Relaxed structures from a DFT study of interstitial H in amorphous In-Ga-Zn oxide (In:Ga:Zn = 2:1:1)

They can include metastable forms and reference structures, such as a clean host or a free molecule. Learned potentials proposed many of the starting structures, and made any amorphous part.

A periodic cell (Ga18HIn36O99Zn18, charge -1), relaxed in HSE06:
172
Lattice="12.999 0 0 0 12.999 0 0 0 12.999" pbc="T T T"
Zn 0.891 1.134 0.096
O 1.407 3.002 0.126
O 5.494 9.966 0.102
In 6.571 0.445 0.176
O 9.453 9.465 0.333
O 7.814 11.736 0.37
In 10.175 4.686 0.513
In 3.46 2.578 0.624
O 0.792 10.28 0.577
In 0.56 4.768 0.82
O 8.184 4.971 0.763
In 10.538 1.236 0.86
In 6.488 3.704 0.87
In 2.405 11.777 0.934
O 10.77 12.183 0.89
O 4.525 4.366 1.045
In 0.177 8.228 1.079
O 5.352 1.666 1.293
O 11.742 3.513 1.492
O 8.473 0.932 1.697
O 12.503 6.331 1.672
Ga 7.917 6.66 1.659
Zn 3.83 8.019 1.711
O 0.736 12.878 1.699
Zn 5.481 10.763 1.827
In 12.335 11.218 1.833
O 9.758 6.696 2.117
O 1.978 7.8 2.058
Ga 8.379 12.076 2.13
In 9.773 8.959 2.307
O 11.829 9.225 2.291
O 7.649 8.645 2.395
O 3.873 11.895 2.361
O 2.934 2.011 2.732
O 1.675 4.838 2.763
O 6.671 11.908 2.809
Zn 4.655 0.79 2.92
O 11.032 1.273 2.937
O 7.233 3.666 2.869
O 6.536 6.388 2.909
O 4.846 9.135 2.949
O 9.583 11.091 3.09
Ga 11.827 2.91 3.228
Zn 1.393 0.778 3.253
In 11.36 6.241 3.417
Ga 1.718 6.602 3.426
In 8.015 1.909 3.501
Ga 6.308 8.168 3.616
Ga 2.124 3.371 3.742
Zn 3.785 10.674 3.94
O 12.549 11.306 3.999
O 0.454 2.431 4.051
O 11.152 4.319 4.126
Ga 6.975 5.008 4.084
O 6.05 1.302 4.256
O 0.131 6.889 4.313
In 10.784 12.663 4.294
O 10.016 8.632 4.448
O 3.194 6.834 4.48
O 8.655 0.165 4.578
O 2.13 12.888 4.728
O 2.48 9.733 4.938
Zn 11.653 9.694 4.896
Zn 9.006 10.302 4.889
In 6.663 12.273 4.947
O 9.076 2.796 5.106
O 5.643 4.517 5.249
O 8.249 5.746 5.234
O 4.687 11.881 5.152
O 2.904 3.636 5.342
O 7.198 10.246 5.288
Zn 3.866 5.311 5.428
O 5.928 7.824 5.388
In 1.151 11.232 5.5
Zn 5.528 2.616 5.604
Zn 9.29 7.41 5.801
O 10.457 11.155 5.817
O 11.675 0.535 5.943
O 10.928 6.356 5.865
Zn 12.906 2.006 6.01
In 10.121 4.378 6
In 3.653 8.27 5.981
Ga 3.492 12.969 5.993
Ga 12.651 7.02 6.088
O 12.605 8.821 6.324
In 8.655 1.306 6.422
Zn 6.808 6.396 6.515
O 4.313 1.443 6.747
Ga 6.695 9.344 6.797
O 7.212 12.777 6.978
O 6.969 2.394 7.071
Zn 2.705 2.715 7.066
O 11.835 3.328 7.145
O 1.307 1.465 7.159
O 0.712 6.032 7.164
O 3.8 6.352 7.152
O 8.029 8.02 7.224
O 2.66 11.823 7.152
Ga 11.283 12.127 7.235
O 4.941 9.31 7.315
O 0.046 11.441 7.283
O 9.902 0.513 7.84
O 9.04 4.36 7.78
O 2.355 8.796 7.794
Zn 0.535 9.547 7.857
O 6.38 5.364 8.035
Ga 7.281 3.783 8.226
In 5.817 0.929 8.305
Zn 11.34 1.865 8.418
O 7.322 10.289 8.445
O 2.61 4.026 8.522
In 12.906 4.681 8.509
In 2.238 6.83 8.476
In 3.662 10.467 8.488
O 10.367 10.974 8.55
In 8.543 12.021 8.513
In 1.294 12.9 8.531
In 4.505 4.859 8.618
O 5.421 2.945 9.102
O 4.859 12.19 9.11
O 12.285 0.305 9.238
O 11.172 5.506 9.273
In 8.337 8.675 9.342
Ga 9.619 4.501 9.561
O 7.437 0.32 9.737
O 12.963 9.443 9.651
O 2.2 11.337 9.748
O 2.52 1.066 9.846
Ga 11.235 9.918 9.779
O 10.429 2.785 9.899
O 0.84 6.287 9.858
O 0.291 3.286 10.01
O 7.921 3.57 9.964
O 3.919 6.321 10.034
Zn 5.254 7.675 9.952
O 10.253 8.386 10.011
O 7.085 7.329 10.223
O 4.843 9.537 10.316
In 2.28 3.009 10.361
In 6.273 11.255 10.394
In 8.697 1.816 10.892
In 11.272 6.732 10.925
Ga 11.764 12.827 10.95
Zn 5.879 3.246 10.95
O 8 10.231 11.028
In 3.48 12.662 10.996
O 9.33 5.654 11.15
O 9.871 0.115 11.256
O 2.295 8.602 11.296
In 1.05 10.323 11.278
O 11.434 10.985 11.275
In 11.825 3.081 11.437
Ga 1.331 7.06 11.436
H 0.553 12.191 11.509
O 3.863 3.43 11.575
Ga 7.579 6.114 11.583
O 5.422 12.588 11.737
O 6.122 5.017 11.822
Ga 4.005 9.247 12.019
O 12.7 7.779 12.062
O 12.185 1.178 12.239
O 7.04 2.252 12.243
O 11.824 5.009 12.245
O 3.09 10.887 12.234
In 4.074 5.56 12.331
In 9.617 11.259 12.291
O 9.92 2.751 12.586
O 1.964 5.787 12.574
O 2.775 0.61 12.848
O 4.308 7.591 12.916
O 7.493 7.306 12.986
In 7.418 9.336 12.955

A periodic cell (Ga18In36O99Zn18), relaxed in r2SCAN:
171
Lattice="12.999 0 0 0 12.999 0 0 0 12.999" pbc="T T T"
O 7.563 7.288 0.006
In 7.477 9.341 0.027
Zn 0.848 1.118 0.113
O 5.527 9.979 0.07
In 6.594 0.433 0.196
In 10.195 4.651 0.308
O 9.567 9.457 0.32
O 7.878 11.725 0.376
O 0.712 10.303 0.497
In 3.454 2.552 0.597
In 0.547 4.719 0.792
O 10.788 12.235 0.829
In 10.555 1.286 0.913
In 6.486 3.697 0.879
O 8.267 4.907 0.858
In 2.391 11.732 0.945
O 4.506 4.355 1.075
In 0.123 8.206 1.106
O 5.345 1.665 1.288
O 11.738 3.371 1.407
O 12.394 6.274 1.583
O 8.476 0.969 1.695
Ga 7.962 6.609 1.667
O 0.706 12.877 1.693
Zn 3.829 8.02 1.757
Zn 5.49 10.769 1.806
In 12.289 11.237 1.86
O 1.956 7.788 2.024
Ga 8.38 12.103 2.149
O 9.716 6.84 2.224
O 7.604 8.826 2.35
In 9.75 9.017 2.357
O 11.844 9.233 2.368
O 3.87 11.898 2.36
O 2.904 1.984 2.692
O 1.657 4.816 2.722
O 6.644 11.966 2.783
Zn 4.645 0.782 2.911
O 7.134 3.688 2.906
O 6.586 6.463 2.925
O 11.04 1.26 2.981
O 4.83 9.169 2.954
O 9.614 11.149 3.107
Ga 11.836 2.908 3.206
Zn 1.376 0.748 3.262
In 11.335 6.255 3.402
Ga 1.744 6.581 3.402
In 7.973 1.936 3.507
Ga 6.339 8.258 3.616
Ga 2.139 3.359 3.716
Zn 3.77 10.682 3.937
O 0.463 2.431 4.034
O 12.522 11.352 4.023
O 11.123 4.316 4.062
Ga 6.96 5.056 4.105
O 5.999 1.32 4.266
O 0.148 6.867 4.261
O 3.232 6.832 4.428
In 10.772 12.708 4.372
O 9.964 8.723 4.506
O 8.614 0.173 4.587
O 2.103 12.843 4.728
O 2.481 9.698 4.918
Zn 11.616 9.741 4.896
Zn 8.985 10.389 4.96
In 6.618 12.294 4.955
O 9.053 2.808 5.099
O 4.648 11.871 5.177
O 2.937 3.626 5.314
O 5.645 4.567 5.299
O 8.259 5.769 5.255
O 7.161 10.251 5.271
Zn 3.857 5.325 5.424
O 5.929 7.846 5.384
In 1.133 11.168 5.507
Zn 5.479 2.651 5.594
O 10.938 6.398 5.795
Zn 9.28 7.449 5.806
O 10.444 11.205 5.894
O 11.653 0.606 6.032
Zn 12.941 2.03 5.97
In 10.099 4.413 5.953
Ga 12.673 7.052 6.035
In 3.686 8.275 5.972
Ga 3.447 12.972 6.01
O 12.657 8.862 6.247
In 8.591 1.328 6.433
Zn 6.794 6.425 6.522
O 4.285 1.447 6.757
Ga 6.687 9.372 6.82
O 7.155 12.78 7.003
O 1.353 1.45 7.083
O 6.911 2.426 7.064
Zn 2.711 2.744 7.066
O 11.856 3.384 7.052
O 3.779 6.374 7.147
O 0.727 6.103 7.155
O 8.034 8.048 7.244
O 2.656 11.803 7.199
O 0.038 11.423 7.298
Ga 11.295 12.184 7.323
O 4.941 9.299 7.364
O 9.05 4.331 7.762
O 2.345 8.828 7.818
Zn 0.517 9.545 7.837
O 9.83 0.55 7.875
O 6.391 5.411 8.061
Ga 7.275 3.809 8.211
In 5.755 0.933 8.318
Zn 11.283 1.936 8.264
In 12.935 4.682 8.443
O 2.578 4.053 8.51
In 2.232 6.867 8.519
O 7.305 10.315 8.474
In 1.29 12.92 8.499
In 4.497 4.864 8.59
In 3.618 10.442 8.557
O 10.374 11.008 8.633
In 8.514 12.052 8.569
O 12.222 0.312 9.057
O 5.401 2.965 9.115
O 11.166 5.511 9.204
O 4.783 12.165 9.183
In 8.354 8.704 9.367
Ga 9.64 4.486 9.544
O 12.941 9.234 9.607
O 7.345 0.356 9.758
O 2.507 1.062 9.841
O 10.436 2.752 9.842
Ga 11.281 9.91 9.78
O 0.301 3.213 9.877
O 0.805 6.244 9.891
Zn 5.275 7.658 9.922
O 1.993 11.354 9.863
O 7.921 3.613 9.962
O 3.934 6.306 10.051
O 10.266 8.414 10.104
O 7.108 7.318 10.233
O 4.847 9.517 10.316
In 2.282 3.018 10.378
In 6.262 11.237 10.454
Ga 11.59 12.887 10.722
In 8.665 1.808 10.841
In 11.405 6.74 10.84
Zn 5.889 3.248 10.955
O 8.037 10.228 11.049
In 3.455 12.637 11.008
O 9.767 12.981 11.045
O 9.398 5.606 11.22
O 2.393 8.49 11.196
O 11.742 11.076 11.217
In 1.005 10.079 11.289
In 11.901 3.003 11.352
Ga 1.399 6.983 11.46
O 3.896 3.414 11.582
Ga 7.621 6.117 11.576
O 5.391 12.564 11.8
O 6.181 5 11.885
O 12.264 1.037 12.034
O 12.795 7.829 12.046
Ga 4.047 9.21 12.037
O 11.926 4.957 12.149
O 7.055 2.25 12.24
O 3.042 10.805 12.233
In 9.699 11.234 12.276
In 4.12 5.556 12.357
O 9.971 2.663 12.476
O 2.003 5.725 12.601
O 2.72 0.557 12.837
O 1.377 2.969 12.978
O 4.331 7.581 12.971

A periodic cell (Ga18HIn36O99Zn18, charge +1), relaxed in r2SCAN:
172
Lattice="12.999 0 0 0 12.999 0 0 0 12.999" pbc="T T T"
O 1.364 2.998 0.022
Zn 0.829 1.154 0.148
O 5.498 9.902 0.133
In 6.602 0.426 0.207
O 4.427 7.503 0.164
H 5.414 7.521 0.201
O 9.576 9.4 0.253
O 7.872 11.667 0.382
In 10.148 4.743 0.506
O 0.728 10.329 0.514
In 3.439 2.546 0.608
O 8.13 5.036 0.683
In 0.525 4.739 0.819
In 10.536 1.29 0.893
In 6.475 3.698 0.851
O 10.758 12.222 0.869
O 4.499 4.349 1.045
In 2.404 11.78 0.984
In 0.161 8.228 1.09
O 5.343 1.662 1.29
O 11.717 3.438 1.456
Ga 7.872 6.695 1.635
O 8.446 0.923 1.668
O 12.461 6.319 1.666
O 0.706 12.897 1.719
Zn 5.481 10.754 1.833
In 12.305 11.25 1.86
O 9.734 6.693 2.046
O 1.961 7.754 2.01
Ga 8.402 12.065 2.148
Zn 3.828 7.897 2.151
In 9.801 8.966 2.287
O 11.864 9.236 2.349
O 7.684 8.713 2.354
O 3.901 11.903 2.394
O 2.893 1.959 2.709
O 1.635 4.78 2.735
O 7.266 3.7 2.835
O 6.682 11.89 2.81
Zn 4.629 0.814 2.916
O 11.012 1.268 2.966
O 6.558 6.478 2.959
O 4.921 9.194 3.042
O 9.621 11.08 3.098
Ga 11.821 2.909 3.235
Zn 1.364 0.719 3.329
In 11.319 6.29 3.439
Ga 1.693 6.541 3.385
In 7.98 1.909 3.492
Ga 2.117 3.328 3.73
Ga 6.425 8.292 3.706
Zn 3.799 10.721 3.994
O 12.558 11.33 4.023
O 0.446 2.398 4.062
O 11.134 4.336 4.092
Ga 7.007 5.034 4.067
O 3.318 6.839 4.239
O 6.011 1.281 4.253
O 0.153 6.884 4.298
In 10.779 12.675 4.34
O 10.031 8.615 4.434
O 8.633 0.147 4.559
O 2.199 12.729 4.69
Zn 11.647 9.708 4.858
Zn 9.014 10.3 4.921
O 2.549 9.65 4.955
In 6.653 12.242 4.952
O 9.063 2.797 5.085
O 5.679 4.523 5.232
O 8.284 5.77 5.227
O 2.945 3.633 5.303
Zn 3.907 5.316 5.29
O 7.181 10.144 5.255
O 4.717 11.76 5.339
O 5.924 7.832 5.447
In 1.158 11.111 5.529
Zn 5.498 2.623 5.584
O 10.954 6.386 5.84
Zn 9.321 7.439 5.84
O 10.449 11.154 5.86
O 11.658 0.565 5.993
Zn 12.917 2.016 6.02
In 10.102 4.397 5.973
In 3.729 8.219 5.986
Ga 3.476 12.93 6.04
Ga 12.678 7.058 6.068
O 12.685 8.876 6.257
In 8.626 1.311 6.414
Zn 6.844 6.381 6.511
O 4.295 1.434 6.737
Ga 6.714 9.306 6.853
O 1.393 1.393 7.032
O 6.936 2.405 7.048
Zn 2.708 2.741 7.046
O 3.732 6.316 7.033
O 7.202 12.761 6.981
O 11.845 3.362 7.096
O 0.713 6.075 7.164
O 2.656 11.759 7.212
O 8.085 8.015 7.253
O 0.043 11.425 7.309
Ga 11.295 12.163 7.28
O 5.033 9.023 7.635
O 9.028 4.362 7.768
O 2.37 8.815 7.826
O 9.866 0.55 7.867
Zn 0.538 9.541 7.864
O 6.37 5.395 8.034
Ga 7.258 3.795 8.205
In 5.778 0.93 8.286
Zn 11.273 1.947 8.345
O 7.335 10.31 8.449
O 2.557 4.037 8.507
In 12.896 4.701 8.488
In 2.237 6.827 8.48
In 1.288 12.905 8.503
In 4.477 4.863 8.568
In 3.627 10.434 8.579
O 10.408 11.026 8.625
In 8.544 12.05 8.555
O 12.254 0.358 9.113
O 5.391 2.96 9.074
O 4.788 12.186 9.148
O 11.148 5.53 9.258
In 8.374 8.696 9.377
Zn 5.242 7.828 9.528
Ga 9.585 4.543 9.562
O 12.987 9.28 9.647
O 7.359 0.342 9.745
O 2.489 1.052 9.84
Ga 11.321 9.955 9.793
O 10.396 2.796 9.887
O 0.821 6.265 9.882
O 3.932 6.403 9.939
O 2.023 11.348 9.877
O 0.245 3.254 9.953
O 7.884 3.614 9.961
O 10.285 8.475 10.114
O 7.01 7.413 10.202
In 2.233 3.001 10.365
O 4.817 9.594 10.361
In 6.279 11.282 10.399
Ga 11.598 12.95 10.764
In 8.652 1.841 10.867
Zn 5.87 3.238 10.918
In 11.302 6.77 10.905
O 8.056 10.278 11.02
In 3.467 12.658 11.016
O 9.773 0.036 11.107
O 9.286 5.739 11.137
O 11.747 11.127 11.237
In 1.039 10.113 11.329
In 11.819 3.094 11.425
O 2.42 8.489 11.424
Ga 7.508 6.176 11.541
Ga 1.359 6.994 11.455
O 3.859 3.381 11.555
O 6.082 5.027 11.777
O 5.404 12.536 11.814
O 12.77 7.842 12.047
O 12.206 1.107 12.115
Ga 4.047 9.282 12.065
O 7.018 2.249 12.23
O 11.819 5.042 12.234
In 4.057 5.479 12.283
O 3.047 10.869 12.267
In 9.727 11.24 12.272
O 9.914 2.752 12.554
O 1.994 5.742 12.598
O 2.703 0.586 12.842
O 7.224 7.354 12.998
In 7.494 9.413 12.956

A periodic cell (Ga18HIn36O99Zn18, charge +1), relaxed in HSE06:
172
Lattice="12.999 0 0 0 12.999 0 0 0 12.999" pbc="T T T"
O 7.275 7.342 0.014
Zn 0.828 1.129 0.146
O 1.357 2.972 0.142
O 5.501 9.88 0.142
In 6.594 0.435 0.179
O 4.43 7.479 0.164
H 5.409 7.499 0.216
O 9.544 9.452 0.302
In 10.114 4.613 0.376
O 7.863 11.718 0.393
O 0.726 10.326 0.482
In 3.431 2.527 0.605
In 0.518 4.734 0.802
O 8.176 5.006 0.768
O 10.8 12.243 0.847
In 10.53 1.283 0.933
In 6.482 3.689 0.873
O 4.509 4.314 1.034
In 2.401 11.768 0.963
In 0.132 8.222 1.063
O 5.34 1.646 1.269
O 11.65 3.396 1.45
O 12.449 6.3 1.625
O 8.462 0.948 1.706
Ga 7.917 6.694 1.654
O 0.721 12.864 1.722
Zn 5.476 10.744 1.846
In 12.308 11.242 1.86
O 1.92 7.756 1.999
Zn 3.789 7.884 2.147
O 9.72 6.805 2.155
Ga 8.37 12.093 2.169
In 9.783 9.005 2.339
O 11.844 9.249 2.282
O 7.656 8.752 2.369
O 3.877 11.885 2.379
O 2.908 1.957 2.711
O 1.616 4.789 2.723
O 6.659 11.906 2.826
Zn 4.649 0.8 2.904
O 7.227 3.684 2.859
O 6.573 6.471 2.945
O 11.03 1.246 2.992
O 4.89 9.181 3.032
O 9.613 11.128 3.102
Ga 11.815 2.895 3.231
Zn 1.382 0.722 3.314
In 11.324 6.235 3.387
Ga 1.665 6.545 3.374
In 7.985 1.918 3.515
Ga 2.109 3.332 3.698
Ga 6.394 8.268 3.671
O 0.447 2.402 4.043
Zn 3.797 10.722 3.992
O 12.538 11.312 4.038
O 11.138 4.318 4.094
Ga 6.995 5.037 4.073
O 3.291 6.854 4.219
O 6.021 1.293 4.253
O 0.117 6.863 4.278
In 10.786 12.684 4.372
O 9.994 8.704 4.488
O 8.629 0.161 4.587
O 2.171 12.749 4.716
Zn 8.99 10.369 4.934
O 2.556 9.667 4.984
Zn 11.608 9.744 4.973
In 6.639 12.275 4.971
O 9.06 2.801 5.102
O 5.663 4.531 5.226
O 8.268 5.772 5.231
O 2.927 3.651 5.267
Zn 3.893 5.329 5.266
O 7.172 10.221 5.318
O 4.701 11.806 5.302
O 5.922 7.861 5.424
In 1.155 11.123 5.52
Zn 5.51 2.629 5.584
O 10.933 6.377 5.83
Zn 9.312 7.448 5.819
O 10.438 11.199 5.901
O 11.668 0.578 6.02
Zn 12.932 2.025 6.013
In 10.099 4.402 5.968
In 3.741 8.234 5.979
Ga 3.468 12.939 6.044
Ga 12.655 7.036 6.05
O 12.678 8.842 6.288
In 8.614 1.317 6.422
Zn 6.849 6.42 6.512
O 4.304 1.435 6.736
Ga 6.721 9.343 6.87
Zn 2.718 2.745 6.992
O 3.747 6.338 7.007
O 7.192 12.782 7.001
O 1.39 1.413 7.06
O 6.938 2.414 7.057
O 11.852 3.38 7.098
O 0.7 6.064 7.151
O 2.666 11.769 7.22
O 8.074 8.04 7.26
O 0.057 11.41 7.296
Ga 11.316 12.181 7.316
O 5.037 9.051 7.623
O 9.05 4.353 7.773
O 2.386 8.812 7.84
O 9.849 0.564 7.867
Zn 0.549 9.526 7.876
O 6.395 5.392 8.019
Ga 7.28 3.798 8.204
In 5.782 0.937 8.293
Zn 11.271 1.941 8.312
In 2.251 6.814 8.438
O 2.628 4.04 8.455
In 12.877 4.722 8.488
In 4.514 4.881 8.548
O 7.348 10.328 8.479
In 1.296 12.898 8.495
In 3.632 10.442 8.573
O 10.406 11.034 8.643
In 8.549 12.065 8.557
O 12.245 0.325 9.082
O 5.405 2.967 9.088
O 4.801 12.184 9.148
O 11.144 5.535 9.287
In 8.372 8.714 9.387
Zn 5.246 7.836 9.533
Ga 9.604 4.514 9.563
O 7.362 0.347 9.744
O 12.984 9.305 9.666
O 2.495 1.029 9.836
O 0.865 6.264 9.846
Ga 11.308 9.948 9.811
O 10.426 2.787 9.878
O 0.31 3.289 9.936
O 3.947 6.404 9.9
O 2.035 11.346 9.875
O 7.913 3.595 9.955
O 10.274 8.461 10.116
O 7.027 7.411 10.196
In 2.303 2.992 10.261
O 4.816 9.593 10.36
In 6.282 11.277 10.396
Ga 11.587 12.92 10.742
In 8.662 1.817 10.851
Zn 5.884 3.247 10.929
In 11.271 6.754 10.933
O 8.034 10.271 11.049
In 3.473 12.648 11.012
O 9.767 0.017 11.08
O 9.288 5.696 11.187
O 11.711 11.115 11.245
In 1.064 10.113 11.32
In 11.877 3.037 11.378
Ga 1.367 6.976 11.432
Ga 7.505 6.192 11.539
O 2.413 8.482 11.456
O 3.839 3.38 11.552
O 6.095 5.031 11.803
O 5.407 12.532 11.798
O 12.254 1.082 12.047
O 12.759 7.772 12.037
Ga 4.053 9.281 12.062
O 7.037 2.257 12.239
O 11.82 4.965 12.208
In 4.056 5.45 12.304
O 3.059 10.865 12.259
In 9.714 11.26 12.297
O 9.931 2.659 12.509
O 1.997 5.72 12.572
O 2.704 0.571 12.83
In 7.492 9.41 12.98

A periodic cell (Ga18HIn36O99Zn18, charge +1), relaxed in r2SCAN:
172
Lattice="12.999 0 0 0 12.999 0 0 0 12.999" pbc="T T T"
O 7.627 7.268 0.034
Zn 0.829 1.087 0.115
In 7.486 9.321 0.115
In 6.637 0.497 0.202
O 5.474 9.822 0.233
O 1.415 2.886 0.311
In 10.37 4.627 0.272
O 9.581 9.476 0.398
O 7.841 11.713 0.416
O 0.611 10.217 0.476
In 3.479 2.484 0.679
O 8.393 4.871 0.692
In 0.554 4.691 0.793
O 10.784 12.255 0.827
In 10.568 1.301 0.923
In 6.538 3.681 0.921
In 2.249 11.637 0.887
O 4.554 4.332 1.114
In 12.901 8.111 1.072
O 5.376 1.658 1.373
O 11.716 3.25 1.413
O 12.088 6.112 1.452
Zn 3.511 7.611 1.505
Ga 8.039 6.455 1.62
Zn 5.446 11.173 1.562
O 8.481 0.98 1.672
H 5.171 9.018 1.671
O 0.625 12.82 1.684
In 12.21 11.168 1.882
O 1.72 7.628 1.966
O 3.765 11.808 2.212
Ga 8.338 12.132 2.184
O 9.597 6.909 2.444
O 7.505 8.978 2.389
O 11.753 9.16 2.401
O 4.763 8.712 2.53
In 9.638 9.056 2.464
O 1.554 4.803 2.745
O 2.964 1.94 2.811
O 6.654 6.351 2.845
O 6.589 12.081 2.807
O 7.421 3.738 2.865
O 10.84 1.331 3.085
O 9.581 11.195 3.14
Zn 1.4 0.69 3.203
Zn 4.783 0.961 3.15
Ga 11.837 2.881 3.224
In 11.271 6.238 3.413
In 8.266 1.989 3.536
Ga 1.67 6.541 3.455
Ga 6.283 8.097 3.468
Ga 2.098 3.341 3.694
O 0.458 2.348 4.004
Zn 3.503 11.149 3.962
O 12.432 11.288 4.036
O 11.177 4.306 4.094
Ga 7.041 5.021 4.119
O 0.066 6.884 4.232
O 6.306 1.532 4.348
O 3.174 6.849 4.402
In 10.795 12.717 4.448
O 9.822 8.819 4.616
O 1.97 12.626 4.64
O 8.657 0.175 4.687
O 4.513 12.595 4.784
O 2.633 9.76 4.856
Zn 11.489 9.742 4.987
Zn 8.894 10.524 5.009
In 6.561 12.445 5.009
O 5.644 4.577 5.235
O 5.845 7.848 5.228
O 9.113 2.858 5.263
O 2.821 3.739 5.291
O 8.229 5.793 5.322
Zn 3.874 5.356 5.359
O 7.072 10.445 5.386
In 1.055 10.968 5.511
Zn 5.584 2.701 5.695
O 10.934 6.461 5.811
Zn 9.213 7.45 5.828
In 3.756 8.313 5.902
Ga 3.183 0.199 6.022
Zn 0.046 1.971 5.957
In 10.261 4.426 6.013
Ga 12.682 7.09 6.028
O 10.428 11.225 5.967
O 11.726 0.594 6.111
O 12.788 8.929 6.165
In 8.514 1.347 6.5
Zn 6.701 6.546 6.469
O 4.312 1.555 6.765
O 1.615 1.28 6.858
Ga 6.731 9.56 6.941
Zn 2.75 2.828 6.994
O 12.024 3.355 7.046
O 0.75 6.17 7.147
O 3.849 6.409 7.103
O 2.746 11.786 7.142
O 7.073 12.846 7.099
O 6.914 2.517 7.244
O 7.947 8.124 7.265
O 4.965 9.388 7.304
O 0.063 11.378 7.332
Ga 11.315 12.174 7.38
O 9.195 4.5 7.794
O 2.381 8.847 7.78
O 9.82 0.576 7.891
Zn 0.543 9.507 7.892
O 6.415 5.453 8.008
Ga 7.47 3.987 8.144
Zn 11.305 1.919 8.195
In 5.684 0.983 8.399
O 2.548 4.117 8.405
In 0.12 4.651 8.453
In 4.538 4.856 8.504
In 2.303 6.896 8.491
In 1.322 12.834 8.466
In 3.646 10.442 8.554
O 7.34 10.391 8.584
O 10.374 11.029 8.674
In 8.537 12.138 8.702
O 12.253 0.289 9.02
O 11.317 5.448 9.188
O 5.056 2.898 9.259
O 4.791 12.147 9.276
In 8.32 8.688 9.427
Ga 9.753 4.501 9.583
O 12.889 9.132 9.609
O 2.561 0.951 9.761
O 10.476 2.739 9.79
O 0.48 3.125 9.85
Ga 11.253 9.881 9.785
O 1.982 11.272 9.838
O 7.297 0.405 9.858
O 7.931 3.635 9.921
O 0.907 6.216 9.872
O 3.968 6.22 10.025
Zn 5.317 7.56 10.054
O 10.25 8.379 10.089
In 2.529 2.927 10.191
O 7.158 7.233 10.273
O 4.907 9.46 10.341
In 6.273 11.228 10.516
Ga 11.6 12.833 10.686
In 8.706 1.834 10.839
In 11.492 6.735 10.754
Zn 5.944 3.256 10.923
In 3.451 12.57 11.043
O 9.756 12.924 10.964
O 2.4 8.439 11.142
O 8.02 10.185 11.133
O 9.505 5.601 11.19
O 11.745 11.033 11.214
In 12.001 2.93 11.25
In 0.98 10 11.273
Ga 1.46 6.911 11.465
Ga 7.712 6.052 11.63
O 3.874 3.334 11.676
O 6.234 4.959 11.906
O 12.3 0.983 11.971
O 12.825 7.755 12.019
Ga 4.034 9.159 12.01
O 5.37 12.428 11.978
O 12.074 4.853 12.063
O 7.083 2.278 12.241
O 3.009 10.726 12.209
In 4.149 5.419 12.314
In 9.685 11.231 12.309
O 10.038 2.633 12.411
O 2.045 5.705 12.667
O 2.679 0.488 12.821
O 4.348 7.469 12.816
